Relaxed structures from a DFT study of H at the asymmetric 70° grain boundary (10 -6 -4 1)/(8 -6 -2 -9) in hcp Ru

They can include metastable forms and reference structures, such as a clean host or a free molecule. Learned potentials proposed many of the starting structures, and made any amorphous part.

A form of the boundary (H4Ru236), relaxed in r2SCAN:
240
Lattice="9.7382 0 -0.0072 4.1066 10.3436 -0.0111 1.909 -4.9088 32.262" pbc="T T T"
Ru 10.279 10.177 0.027
Ru 6.546 8.134 0.321
Ru 3.911 8.486 0.287
Ru 9.914 6.443 0.529
Ru 2.8 6.113 0.566
Ru 8.797 4.069 0.8
Ru 6.177 4.415 0.783
Ru 2.447 2.375 1.025
Ru 5.06 2.042 1.082
Ru 1.318 0.011 1.344
Ru 8.415 0.348 1.315
Ru 8.787 8.668 1.615
Ru 11.405 8.321 1.664
Ru 7.656 6.282 1.921
Ru 5.03 6.625 1.892
Ru 3.932 4.247 2.144
Ru 11.057 4.585 2.095
Ru 9.941 2.194 2.393
Ru 7.307 2.548 2.402
Ru 6.164 0.193 2.709
Ru 3.552 0.506 2.666
Ru 3.915 8.857 2.921
Ru 6.509 8.494 2.981
Ru 9.932 6.8 3.214
Ru 12.534 6.499 3.273
Ru 8.814 4.407 3.43
Ru 6.177 4.76 3.486
Ru 5.06 2.385 3.746
Ru 2.451 2.701 3.723
Ru 1.334 0.344 4.008
Ru 8.399 0.696 3.951
Ru 8.832 8.992 4.238
Ru 11.412 8.697 4.382
Ru 7.63 6.645 4.538
Ru 5.037 7.06 4.635
Ru 3.932 4.646 4.757
Ru 11.006 4.9 4.761
Ru 9.965 2.526 4.983
Ru 7.293 2.899 5.067
Ru 3.56 0.827 5.37
Ru 6.182 0.497 5.489
Ru 9.819 7.173 5.907
Ru 8.752 4.83 5.97
Ru 12.33 6.793 5.957
Ru 6.903 8.712 5.978
Ru 6.139 5.262 6.239
Ru 5.014 2.883 6.261
Ru 8.612 0.245 6.458
Ru 2.341 2.921 6.497
Ru 1.34 0.377 6.602
Ru 4.355 8.469 6.721
H 4.715 0.394 6.841
Ru 3.68 5.001 7.191
Ru 9.508 2.519 7.367
Ru 10.783 4.99 7.448
Ru 11.375 8.736 7.364
H 9.497 7.741 7.63
Ru 6.976 1.979 7.695
Ru 7.72 6.917 7.798
Ru 4.705 -0.985 8.103
Ru 4.226 1.667 8.236
Ru 7.964 4.37 8.177
Ru 5.143 6.633 8.486
Ru 6.221 9.002 8.535
Ru 5.498 3.99 8.6
Ru 1.655 1.387 8.803
Ru 12.166 6.357 9.03
Ru 2.751 3.672 9.092
Ru 8.796 0.949 9.261
Ru 13.307 8.67 9.276
Ru 9.538 5.933 9.559
Ru 9.95 3.328 9.7
Ru 6.166 0.566 9.755
Ru 10.683 8.35 9.82
Ru 6.907 5.585 10.124
Ru 7.299 2.882 10.191
Ru 3.551 0.154 10.294
Ru 8.038 7.945 10.315
Ru 4.303 5.219 10.601
Ru 4.674 2.544 10.685
Ru 10.687 -0.156 10.839
Ru 5.428 7.599 10.905
Ru 11.444 4.862 11.174
Ru 11.816 2.204 11.262
Ru 8.048 -0.537 11.403
Ru 12.55 7.228 11.459
Ru 9.184 1.824 11.749
Ru 8.804 4.477 11.704
Ru 5.418 -0.896 11.938
Ru 9.922 6.854 11.988
Ru 6.18 4.097 12.241
Ru 6.543 1.456 12.268
Ru 2.816 -1.26 12.468
Ru 7.305 6.483 12.534
Ru 3.937 1.104 12.81
Ru 3.567 3.73 12.77
Ru 9.932 -1.62 13.025
Ru 4.682 6.114 13.058
Ru 11.051 0.737 13.34
Ru 10.67 3.363 13.305
Ru 7.31 -1.989 13.559
Ru 11.796 5.741 13.609
Ru 8.048 2.983 13.828
Ru 8.43 0.364 13.879
Ru 9.174 5.373 14.145
Ru 8.798 7.983 14.097
Ru 5.808 0.001 14.411
Ru 5.43 2.623 14.374
Ru 6.174 7.618 14.631
Ru 6.551 5.002 14.679
Ru 3.186 -0.371 14.945
Ru 2.811 2.255 14.904
Ru 3.932 4.631 15.216
Ru 13.294 7.242 15.165
Ru 9.925 1.884 15.44
Ru 10.303 -0.728 15.485
Ru 11.047 4.263 15.749
Ru 10.669 6.878 15.705
Ru 7.682 -1.099 16.023
Ru 7.305 1.519 15.982
Ru 8.048 6.508 16.236
Ru 8.425 3.891 16.278
Ru 4.683 1.147 16.511
Ru 5.061 -1.469 16.554
Ru 5.805 3.525 16.82
Ru 5.427 6.138 16.774
Ru 11.798 0.779 17.044
Ru 2.436 -1.832 17.095
Ru 12.544 5.78 17.315
Ru 12.919 3.155 17.356
Ru 9.556 -2.208 17.629
Ru 9.179 0.407 17.581
Ru 9.922 5.408 17.849
Ru 10.3 2.786 17.886
Ru 6.556 0.037 18.115
Ru 6.932 -2.574 18.163
Ru 7.682 2.427 18.432
Ru 7.3 5.045 18.38
Ru 3.934 -0.331 18.65
Ru 8.42 7.399 18.701
Ru 4.679 4.673 18.919
Ru 5.06 2.047 18.955
Ru 11.048 -0.704 19.202
Ru 5.798 7.029 19.235
Ru 11.793 4.306 19.45
Ru 12.163 1.68 19.489
Ru 8.425 -1.074 19.725
Ru 12.914 6.67 19.792
Ru 9.55 1.313 20.018
Ru 9.187 3.953 19.991
Ru 5.808 -1.444 20.271
Ru 10.312 6.306 20.322
Ru 6.546 3.585 20.511
Ru 6.926 0.933 20.555
Ru 3.18 -1.819 20.801
Ru 7.682 5.946 20.857
Ru 3.914 3.206 20.998
Ru 4.286 0.547 21.085
Ru 10.302 -2.189 21.355
Ru 5.043 5.566 21.421
Ru 11.057 2.865 21.574
Ru 11.427 0.19 21.659
Ru 7.692 -2.536 21.945
Ru 12.179 5.255 21.965
Ru 8.823 -0.175 22.135
Ru 8.431 2.528 22.069
Ru 5.047 -2.94 22.44
Ru 9.564 4.844 22.505
Ru 5.781 2.082 22.56
Ru 6.192 -0.523 22.7
Ru 2.423 -3.261 22.984
Ru 6.934 4.461 22.999
Ru 3.564 -0.947 23.23
Ru 12.979 1.737 23.167
Ru 14.075 4.022 23.456
Ru 9.509 -3.592 23.725
Ru 10.232 1.419 23.659
Ru 10.587 -1.223 23.774
Ru 11.504 3.742 24.024
Ru 7.766 1.04 24.082
Ru 11.025 6.395 24.156
Ru 8.01 -1.507 24.462
H 6.233 -2.331 24.63
Ru 8.755 3.431 24.565
Ru 4.947 0.42 24.812
Ru 4.355 -3.326 24.895
Ru 6.222 2.89 24.892
Ru 12.05 0.409 25.069
H 11.015 5.015 25.418
Ru 11.375 -3.06 25.539
Ru 14.39 5.032 25.658
Ru 13.389 2.489 25.762
Ru 7.119 5.164 25.802
Ru 9.591 0.147 26.021
Ru 10.716 2.526 25.999
Ru 8.827 -3.303 26.281
Ru 3.4 -1.383 26.303
Ru 6.978 0.579 26.29
Ru 5.911 -1.763 26.353
Ru 9.548 4.913 26.77
Ru 12.17 4.583 26.89
Ru 8.438 2.511 27.193
Ru 5.765 2.884 27.277
Ru 4.724 0.509 27.499
Ru 11.798 0.764 27.502
Ru 10.693 -1.65 27.625
Ru 8.1 -1.235 27.721
Ru 4.318 -3.287 27.878
Ru 6.898 -3.583 28.022
Ru 7.331 4.714 28.309
Ru 14.397 5.066 28.252
Ru 13.279 2.709 28.537
Ru 10.67 3.024 28.513
Ru 9.553 0.65 28.773
Ru 6.916 1.003 28.829
Ru 5.798 -1.391 29.046
Ru 3.196 -1.09 28.986
Ru 11.815 -3.448 29.339
Ru 9.221 -3.084 29.278
Ru 12.178 4.903 29.593
Ru 9.566 5.216 29.55
Ru 8.423 2.862 29.857
Ru 5.789 3.215 29.867
Ru 11.798 1.162 30.116
Ru 4.673 0.824 30.165
Ru 8.074 -0.872 30.338
Ru 10.7 -1.215 30.367
Ru 6.943 -3.258 30.645
Ru 4.325 -2.911 30.596
Ru 7.315 5.062 30.945
Ru 14.412 5.398 30.916
Ru 13.283 3.035 31.234
Ru 10.67 3.367 31.178
Ru 9.553 0.994 31.477
Ru 6.933 1.341 31.46
Ru 5.816 -1.034 31.73
Ru 12.93 -0.703 31.694
Ru 9.184 -2.724 31.939
Ru 11.819 -3.076 31.972
Ru 5.451 -4.768 32.233

A form of the boundary (H4Ru236), relaxed in r2SCAN:
240
Lattice="9.7382 0 -0.0041 4.1066 10.3436 -0.0091 1.9119 -4.8532 32.2662" pbc="T T T"
Ru 10.279 10.178 0.026
Ru 6.546 8.134 0.321
Ru 3.912 8.486 0.287
Ru 9.914 6.443 0.527
Ru 2.8 6.113 0.565
Ru 8.797 4.068 0.799
Ru 6.176 4.416 0.782
Ru 2.446 2.374 1.025
Ru 5.06 2.042 1.079
Ru 1.317 0.011 1.346
Ru 8.415 0.348 1.312
Ru 8.788 8.668 1.615
Ru 11.405 8.32 1.66
Ru 7.656 6.281 1.92
Ru 5.03 6.626 1.892
Ru 3.931 4.247 2.146
Ru 11.057 4.585 2.095
Ru 9.94 2.193 2.393
Ru 7.306 2.547 2.399
Ru 6.164 0.193 2.711
Ru 3.553 0.507 2.669
Ru 3.914 8.858 2.921
Ru 6.512 8.494 2.982
Ru 9.931 6.802 3.209
Ru 12.536 6.501 3.272
Ru 8.814 4.408 3.428
Ru 6.178 4.762 3.488
Ru 5.059 2.386 3.743
Ru 2.449 2.697 3.724
Ru 8.396 0.696 3.947
Ru 1.337 0.336 4.019
Ru 8.834 9 4.248
Ru 11.406 8.697 4.383
Ru 7.629 6.65 4.537
Ru 5.033 7.06 4.633
Ru 3.932 4.644 4.759
Ru 11.007 4.9 4.762
Ru 9.962 2.525 4.984
Ru 7.288 2.895 5.062
Ru 3.582 0.824 5.381
Ru 6.176 0.503 5.505
Ru 9.827 7.148 5.887
Ru 8.752 4.821 5.966
Ru 12.342 6.799 5.952
Ru 6.923 8.735 5.987
Ru 6.144 5.269 6.236
Ru 5.014 2.873 6.26
Ru 8.639 0.288 6.442
Ru 2.353 2.94 6.48
Ru 1.388 0.412 6.622
Ru 4.367 8.502 6.701
Ru 3.687 5.017 7.191
Ru 11.36 8.757 7.301
Ru 9.52 2.551 7.374
Ru 10.785 5.004 7.447
H 9.54 7.871 7.552
Ru 6.974 1.993 7.683
Ru 7.741 6.952 7.786
Ru 4.679 -0.904 8.09
Ru 4.232 1.665 8.212
Ru 7.973 4.4 8.179
Ru 5.156 6.652 8.476
Ru 6.227 9.021 8.53
Ru 5.505 4.011 8.598
Ru 1.66 1.416 8.822
Ru 12.173 6.372 9.029
H 7.671 -0.524 9.136
Ru 2.767 3.695 9.097
Ru 8.822 1.005 9.279
Ru 13.331 8.679 9.261
Ru 9.545 5.961 9.557
Ru 9.963 3.369 9.705
Ru 6.156 0.609 9.758
Ru 10.668 8.358 9.818
Ru 6.913 5.613 10.124
Ru 7.304 2.92 10.189
Ru 3.547 0.186 10.302
Ru 8.049 7.975 10.298
Ru 4.312 5.246 10.599
Ru 4.676 2.575 10.681
Ru 10.689 -0.127 10.844
Ru 5.433 7.628 10.902
Ru 11.455 4.89 11.177
Ru 11.822 2.232 11.269
Ru 8.057 -0.506 11.423
Ru 12.559 7.254 11.459
Ru 8.813 4.509 11.707
Ru 9.19 1.859 11.759
Ru 5.423 -0.867 11.94
Ru 9.927 6.885 11.986
Ru 6.186 4.126 12.241
Ru 6.548 1.489 12.275
Ru 2.826 -1.233 12.466
Ru 7.311 6.512 12.535
Ru 3.945 1.133 12.811
Ru 3.574 3.76 12.772
Ru 9.937 -1.593 13.027
Ru 4.689 6.144 13.058
Ru 11.057 0.766 13.345
Ru 10.677 3.393 13.31
Ru 7.317 -1.961 13.558
Ru 11.801 5.77 13.611
Ru 8.054 3.014 13.833
Ru 8.437 0.394 13.881
Ru 9.181 5.403 14.148
Ru 8.804 8.012 14.097
Ru 5.813 0.03 14.413
Ru 5.437 2.653 14.376
Ru 6.181 7.646 14.632
Ru 6.558 5.033 14.68
Ru 3.192 -0.342 14.945
Ru 2.818 2.283 14.906
Ru 3.939 4.661 15.218
Ru 13.301 7.271 15.168
Ru 9.931 1.912 15.442
Ru 10.31 -0.7 15.487
Ru 10.675 6.908 15.709
Ru 11.054 4.293 15.752
Ru 7.688 -1.072 16.024
Ru 7.311 1.547 15.982
Ru 8.068 6.562 16.229
Ru 8.445 3.944 16.271
Ru 5.081 -1.417 16.544
Ru 4.703 1.198 16.501
Ru 5.826 3.578 16.811
Ru 5.447 6.19 16.766
Ru 11.818 0.829 17.035
Ru 2.456 -1.78 17.085
Ru 12.939 3.207 17.347
Ru 12.564 5.832 17.308
Ru 9.576 -2.156 17.621
Ru 9.199 0.458 17.573
Ru 9.943 5.46 17.84
Ru 10.32 2.837 17.877
Ru 6.576 0.087 18.105
Ru 6.953 -2.522 18.156
Ru 7.703 2.476 18.42
Ru 7.32 5.096 18.373
Ru 3.955 -0.28 18.642
Ru 8.44 7.451 18.695
Ru 5.08 2.098 18.943
Ru 4.699 4.725 18.908
Ru 11.068 -0.654 19.195
Ru 5.82 7.083 19.226
Ru 11.812 4.358 19.442
Ru 12.183 1.73 19.481
Ru 8.445 -1.021 19.718
Ru 12.93 6.724 19.787
Ru 9.571 1.365 20.012
Ru 9.208 4.001 19.978
Ru 5.83 -1.395 20.267
Ru 10.334 6.358 20.313
Ru 6.943 0.981 20.546
Ru 6.566 3.631 20.494
Ru 3.198 -1.764 20.794
Ru 7.699 5.997 20.83
Ru 3.935 3.259 20.984
Ru 4.302 0.6 21.076
Ru 10.324 -2.138 21.351
Ru 5.068 5.617 21.409
Ru 11.081 2.916 21.572
Ru 11.444 0.245 21.654
Ru 7.708 -2.485 21.955
Ru 12.21 5.304 21.951
Ru 8.843 -0.123 22.129
Ru 8.452 2.57 22.064
Ru 5.088 -2.868 22.435
Ru 5.794 2.122 22.548
Ru 9.601 4.882 22.495
Ru 6.211 -0.471 22.696
Ru 2.426 -3.189 22.992
Ru 6.935 4.486 22.974
H 8.085 6.014 23.117
Ru 3.584 -0.881 23.224
Ru 12.99 1.796 23.156
Ru 14.097 4.075 23.431
Ru 9.53 -3.53 23.723
Ru 10.252 1.48 23.655
Ru 10.601 -1.162 23.777
Ru 11.524 3.825 24.041
Ru 7.784 1.091 24.074
Ru 11.078 6.395 24.163
Ru 8.016 -1.462 24.467
Ru 8.783 3.497 24.57
H 6.216 -2.381 24.701
Ru 4.972 0.486 24.806
Ru 6.237 2.94 24.879
Ru 4.397 -3.266 24.952
Ru 12.07 0.474 25.062
Ru 11.389 -3.011 25.552
Ru 14.369 5.078 25.631
Ru 13.403 2.551 25.773
Ru 7.117 5.203 25.811
Ru 9.613 0.221 26.017
Ru 10.743 2.618 25.993
Ru 8.833 -3.245 26.266
Ru 3.415 -1.309 26.301
Ru 7.004 0.669 26.287
Ru 5.93 -1.657 26.366
Ru 9.581 4.987 26.748
Ru 12.175 4.666 26.872
Ru 8.468 2.596 27.191
Ru 5.795 2.965 27.269
Ru 4.75 0.59 27.491
Ru 11.825 0.846 27.494
Ru 10.723 -1.569 27.62
Ru 8.127 -1.16 27.716
Ru 4.351 -3.207 27.87
Ru 6.923 -3.509 28.005
Ru 14.42 5.154 28.234
Ru 7.36 4.794 28.306
Ru 13.307 2.794 28.529
Ru 10.698 3.104 28.51
Ru 9.579 0.729 28.765
Ru 6.942 1.083 28.825
Ru 5.826 -1.312 29.044
Ru 3.221 -1.01 28.981
Ru 11.842 -3.367 29.333
Ru 9.245 -3.004 29.271
Ru 9.593 5.297 29.542
Ru 12.204 4.983 29.584
Ru 8.45 2.943 29.854
Ru 5.816 3.297 29.86
Ru 11.825 1.243 30.107
Ru 4.699 0.906 30.158
Ru 8.1 -0.791 30.333
Ru 10.726 -1.135 30.361
Ru 6.969 -3.178 30.638
Ru 4.351 -2.83 30.593
Ru 7.341 5.143 30.941
Ru 14.439 5.479 30.907
Ru 13.31 3.116 31.228
Ru 10.696 3.448 31.174
Ru 9.581 1.075 31.471
Ru 6.959 1.422 31.454
Ru 5.842 -0.952 31.726
Ru 12.957 -0.623 31.688
Ru 9.21 -2.643 31.932
Ru 11.845 -2.996 31.966
Ru 5.477 -4.688 32.227
